Relaxed structures: P3121 BaZnO2(01-12) on P-4m2 AlInAs2(100) [zincblende (110)]

1 cell of BaZnO2(01-12) on 3 of AlInAs2(100), with [2-1-10] along [001]; the film is strained by +2.1% and +0.6% in the plane and −1.1% along its normal. The learned potential PET-MAD placed the film on the substrate, for up to three pairs of terminations. DFT then relaxed up to 6 Å on each side of the interface, with the rest of the substrate held and the rest of the film rigid, and the same atoms of each slab alone.

The interface (18 Al, 36 As, 21 Ba, 18 In, 42 O and 21 Zn atoms), relaxed in r2SCAN+rVV10:
156
Lattice="0 5.8982 0 -12.4194 0 0 0 0 56" pbc="T T F"
As -10.351 4.077 6.662
As -6.212 4.077 6.662
As -2.072 4.077 6.662
In -8.281 5.458 7.317
In -4.142 5.458 7.317
In -0.002 5.458 7.317
Al -10.348 2.947 8.844
Al -6.208 2.947 8.844
Al -2.068 2.947 8.844
As -8.278 1.599 8.908
As -4.139 1.599 8.908
As 0.001 1.599 8.908
As -10.346 4.267 10.966
As -6.206 4.267 10.966
As -2.066 4.267 10.966
In -12.415 5.884 11.004
In -8.275 5.884 11.004
In -4.136 5.884 11.004
As -8.28 1.601 13.049
As -4.14 1.601 13.049
As 0 1.601 13.049
Al -10.35 2.949 13.049
Al -6.21 2.949 13.049
Al -2.07 2.949 13.049
In -8.28 0 15.119
In -4.14 0 15.119
In 0 0 15.119
As -10.35 4.297 15.119
As -6.21 4.297 15.119
As -2.07 4.297 15.119
As -8.28 1.601 17.189
As -4.14 1.601 17.189
As 0 1.601 17.189
Al -10.35 2.949 17.189
Al -6.21 2.949 17.189
Al -2.07 2.949 17.189
In -8.28 0 19.259
In -4.14 0 19.259
In 0 0 19.259
As -10.35 4.297 19.259
As -6.21 4.297 19.259
As -2.07 4.297 19.259
As -8.28 1.601 21.329
As -4.14 1.601 21.329
As 0 1.601 21.329
Al -10.35 2.949 21.329
Al -6.21 2.949 21.329
Al -2.07 2.949 21.329
In -8.28 0 23.399
In -4.14 0 23.399
In 0 0 23.399
As -10.35 4.297 23.399
As -6.21 4.297 23.399
As -2.07 4.297 23.399
Al -10.355 2.934 25.447
As -8.281 1.605 25.454
As -4.143 1.6 25.473
As -0.006 1.598 25.476
Al -6.21 2.948 25.462
Al -2.075 2.96 25.474
As -10.325 4.253 27.514
As -6.248 4.276 27.533
As -2.072 4.355 27.521
In -12.366 5.866 27.525
In -8.293 5.88 27.494
In -4.194 5.887 27.535
Al -10.281 2.821 29.519
Al -6.365 2.847 29.548
Al -2.024 2.858 29.456
As -12.389 1.528 29.642
As -4.189 1.632 29.605
As -8.307 1.326 29.703
O -1.951 3.434 31.122
O -10.195 3.57 31.133
O -6.564 3.597 31.141
Zn -8.367 3.793 31.635
Zn -3.923 3.083 31.724
Ba -2.174 0.108 31.918
Zn -0.117 3.068 31.919
Ba -10.532 0.244 31.99
Ba -5.983 0.168 32.024
O -4.115 4.587 32.84
O -12.405 4.699 32.934
O -4.041 1.733 33.062
O -8.505 4.891 33.244
O -12.286 1.776 33.428
Zn -0.282 0.115 34.407
Ba -6.054 3.246 34.476
Ba -2.156 3.211 34.545
Zn -4.077 0.559 34.615
Ba -10.397 3.362 34.593
O -5.924 0.021 34.683
Zn -7.901 0.043 34.82
O -2.22 0.061 34.796
O -8.435 1.807 35.396
O -11.876 5.132 35.878
O -4.317 2.162 36.066
O -7.985 4.768 36.42
Zn -8.423 3.031 37.111
O -1.529 2.973 37.236
Ba -1.89 0.307 37.326
Ba -5.99 0.402 37.34
Zn -12.186 3.767 37.348
Ba -10.072 0.293 37.367
O -10.432 2.946 37.475
Zn -3.55 3.044 37.577
O -4.025 4.775 38.256
O -7.633 2.122 38.599
O -12.41 5.111 38.832
O -3.659 1.819 39.186
Zn -4.097 0.082 39.877
O -9.623 0.024 40.002
Zn -7.86 0.818 40.114
Ba -5.746 3.242 40.133
Ba -9.984 3.256 40.092
Ba -1.664 3.351 40.106
O -6.107 5.895 40.241
Zn -11.644 0.095 40.343
O -12.118 1.826 41.022
O -3.307 5.071 41.365
O -8.085 2.162 41.599
O -11.753 4.768 41.952
Zn -12.191 3.031 42.643
O -5.297 2.973 42.768
Ba -5.658 0.307 42.858
Ba -1.42 0.293 42.899
Ba -9.757 0.402 42.872
Zn -3.534 3.767 42.88
O -1.781 2.946 43.007
Zn -7.318 3.044 43.109
O -7.793 4.775 43.788
O -11.4 2.122 44.131
O -3.732 5.099 44.337
O -7.426 1.827 44.695
Zn -7.856 0.107 45.424
Ba -9.534 3.271 45.475
O -0.981 0.009 45.55
Ba -5.372 3.403 45.609
O -9.886 0.021 45.694
Zn -11.66 0.796 45.658
Ba -1.396 3.215 45.661
Zn -2.992 0.094 45.866
O -3.526 1.841 46.365
O -7.176 5.258 47.053
O -11.799 2.028 47.266
O -3.142 4.713 47.435
O -9.139 3.047 48.108
Zn -7.365 3.552 48.076
Zn -3.58 3.03 48.222
Ba -9.491 0.4 48.263
O -5.662 2.929 48.282
Zn -11.121 3.402 48.304
Ba -1.158 0.366 48.522
Ba -5.026 0.371 48.56
O -11.444 5.009 49.021
O -3.065 1.67 49.347

The strained slab of P3121 BaZnO2(01-12) alone (21 Ba, 42 O and 21 Zn atoms), relaxed in r2SCAN+rVV10:
84
Lattice="0 5.8982 0 -12.4194 0 0 0 0 32" pbc="T T F"
O -0.247 1.677 6.759
O -4.296 5.012 7.084
Ba -10.703 0.374 7.553
Ba -2.151 0.363 7.609
O -10.074 2.923 7.83
Zn -4.608 3.396 7.791
Ba -6.245 0.396 7.854
Zn -12.164 3.04 7.894
O -6.586 3.046 7.999
Zn -8.366 3.541 8.021
O -0.167 4.736 8.668
O -3.932 2.023 8.839
O -8.554 5.242 9.045
O -12.23 1.859 9.74
Zn -0.318 0.106 10.248
O -5.852 0.029 10.421
Zn -4.077 0.807 10.459
Ba -1.928 3.233 10.469
Ba -10.359 3.407 10.502
O -2.337 0.009 10.576
Ba -6.208 3.281 10.631
Zn -7.893 0.11 10.679
O -8.318 1.833 11.398
O -11.998 5.091 11.764
O -4.321 2.165 11.957
O -7.989 4.771 12.311
Zn -8.427 3.034 13.002
O -1.533 2.977 13.127
Ba -1.894 0.311 13.217
Ba -5.994 0.405 13.23
Zn -12.19 3.771 13.239
Ba -10.076 0.296 13.258
O -10.436 2.949 13.366
Zn -3.554 3.048 13.467
O -4.029 4.778 14.147
O -7.637 2.125 14.49
O -12.414 5.114 14.723
O -3.663 1.822 15.077
Zn -4.101 0.085 15.768
O -9.627 0.028 15.893
Zn -7.864 0.822 16.005
Ba -5.75 3.246 16.024
Ba -9.988 3.26 15.983
Ba -1.668 3.354 15.997
O -6.111 0 16.132
Zn -11.648 0.099 16.234
O -12.122 1.829 16.913
O -3.311 5.074 17.256
O -8.088 2.165 17.489
O -11.757 4.771 17.843
Zn -12.195 3.034 18.534
Ba -5.662 0.311 18.749
O -5.301 2.977 18.659
Ba -1.424 0.296 18.79
Ba -9.761 0.405 18.763
Zn -3.538 3.771 18.771
O -1.785 2.949 18.898
Zn -7.322 3.048 19
O -7.796 4.778 19.679
O -11.404 2.125 20.022
O -3.736 5.103 20.227
O -7.43 1.83 20.586
Zn -7.86 0.11 21.315
O -0.985 0.013 21.441
Ba -9.538 3.274 21.366
Zn -11.664 0.8 21.549
Ba -5.375 3.406 21.5
O -9.89 0.025 21.585
Ba -1.4 3.219 21.552
Zn -2.996 0.098 21.757
O -3.53 1.844 22.256
O -7.18 5.262 22.945
O -11.803 2.031 23.157
O -3.146 4.716 23.326
O -9.143 3.051 23.999
Zn -7.369 3.556 23.967
Zn -3.584 3.033 24.113
Ba -9.495 0.403 24.154
O -5.666 2.932 24.173
Zn -11.125 3.405 24.195
Ba -1.162 0.369 24.413
Ba -5.03 0.375 24.451
O -11.448 5.012 24.912
O -3.069 1.674 25.238

The interface (18 Al, 36 As, 21 Ba, 18 In, 42 O and 21 Zn atoms), relaxed in r2SCAN+rVV10:
156
Lattice="0 5.8982 0 -12.4194 0 0 0 0 56" pbc="T T F"
As -8.284 1.471 6.515
As -4.144 1.471 6.515
As -0.004 1.471 6.515
Al -10.353 2.555 7.258
Al -6.213 2.555 7.258
Al -2.074 2.555 7.258
In -12.418 0.035 8.747
In -8.278 0.035 8.747
In -4.138 0.035 8.747
As -10.349 4.321 8.925
As -6.209 4.321 8.925
As -2.07 4.321 8.925
As -8.28 1.577 10.912
As -4.14 1.577 10.912
As 0 1.577 10.912
Al -10.35 2.933 10.967
Al -6.21 2.933 10.967
Al -2.07 2.933 10.967
In -8.28 0 13.01
In -4.14 0 13.01
In 0 0 13.01
As -10.35 4.297 13.01
As -6.21 4.297 13.01
As -2.07 4.297 13.01
As -8.28 1.601 15.08
As -4.14 1.601 15.08
As 0 1.601 15.08
Al -10.35 2.949 15.08
Al -6.21 2.949 15.08
Al -2.07 2.949 15.08
In -8.28 0 17.15
In -4.14 0 17.15
In 0 0 17.15
As -10.35 4.297 17.15
As -6.21 4.297 17.15
As -2.07 4.297 17.15
As -8.28 1.601 19.22
As -4.14 1.601 19.22
As 0 1.601 19.22
Al -10.35 2.949 19.22
Al -6.21 2.949 19.22
Al -2.07 2.949 19.22
In -8.28 0 21.29
In -4.14 0 21.29
In 0 0 21.29
As -10.35 4.297 21.29
As -6.21 4.297 21.29
As -2.07 4.297 21.29
As -8.28 1.601 23.36
As -4.14 1.601 23.36
As 0 1.601 23.36
Al -10.35 2.949 23.36
Al -6.21 2.949 23.36
Al -2.07 2.949 23.36
In -0.03 0.022 25.449
As -10.362 4.322 25.386
As -6.185 4.304 25.407
As -2.082 4.296 25.429
In -8.267 5.874 25.409
In -4.124 0.034 25.473
Al -10.316 2.945 27.414
As -8.264 1.574 27.48
As -0.014 1.682 27.502
Al -6.212 2.953 27.463
As -4.143 1.622 27.585
Al -2.102 3.042 27.557
In -12.27 5.768 29.342
In -8.266 5.698 29.383
As -10.318 4.097 29.519
As -6.247 4.049 29.607
As -2.077 4.379 29.62
In -4.308 5.787 29.555
O -12.109 0.373 31.41
O -8.278 0.406 31.506
O -4.672 0.484 31.584
Zn -1.67 0.15 31.852
Zn -6.462 0.818 31.927
Ba -3.939 3.119 32.123
Ba -0.049 3.116 32.053
Zn -10.29 0.323 32.17
Ba -8.425 3.415 32.166
O -2.011 1.696 32.84
O -10.269 1.986 33.119
O -1.986 4.702 33.129
O -6.513 2.13 33.391
O -10.16 4.897 33.668
Ba -3.986 0.352 34.532
Zn -10.615 3.235 34.598
Ba -0.05 0.373 34.692
Ba -8.304 0.569 34.796
O -3.832 3.029 34.786
Zn -2.002 3.631 34.758
O -0.154 3.103 34.925
Zn -5.808 3.1 34.97
O -6.323 4.875 35.536
O -9.831 2.311 36.062
O -2.238 5.212 36.208
O -5.906 1.92 36.562
Zn -6.344 0.183 37.252
O -11.87 0.126 37.377
Zn -10.107 0.919 37.489
Ba -7.993 3.343 37.508
Ba -12.23 3.358 37.468
Ba -3.911 3.452 37.481
O -8.353 0.098 37.616
Zn -1.471 0.197 37.718
O -1.946 1.927 38.397
O -5.554 5.172 38.74
O -10.331 2.263 38.974
O -1.58 4.869 39.328
Zn -2.018 3.132 40.018
O -7.544 3.075 40.143
Ba -7.905 0.409 40.234
Ba -12.004 0.503 40.247
Ba -3.667 0.394 40.274
Zn -5.781 3.869 40.255
O -4.028 3.047 40.382
Zn -9.565 3.146 40.484
O -10.039 4.876 41.163
O -1.228 2.223 41.507
O -6.005 5.212 41.74
O -9.674 1.92 42.094
Zn -10.112 0.183 42.784
O -3.218 0.126 42.909
Zn -1.455 0.919 43.021
Ba -11.761 3.343 43.04
Ba -3.579 3.358 43
Ba -7.678 3.452 43.013
O -12.121 0.098 43.148
Zn -5.239 0.197 43.25
O -5.714 1.927 43.929
O -9.322 5.172 44.273
O -1.653 2.251 44.478
O -5.348 4.877 44.836
Ba -7.455 0.423 45.617
Zn -5.777 3.157 45.566
O -11.321 3.06 45.692
Ba -11.736 0.367 45.803
Ba -3.292 0.555 45.751
O -7.807 3.071 45.836
Zn -9.581 3.847 45.8
Zn -0.913 3.145 46.007
O -1.447 4.891 46.507
O -5.097 2.411 47.195
O -9.72 5.078 47.408
O -1.063 1.865 47.576
O -7.06 0.2 48.25
Zn -5.286 0.705 48.218
O -3.583 0.081 48.423
Zn -1.501 0.182 48.364
Zn -9.042 0.554 48.446
Ba -7.412 3.45 48.405
Ba -11.498 3.416 48.663
Ba -2.947 3.421 48.701
O -9.365 2.161 49.163
O -0.986 4.721 49.489
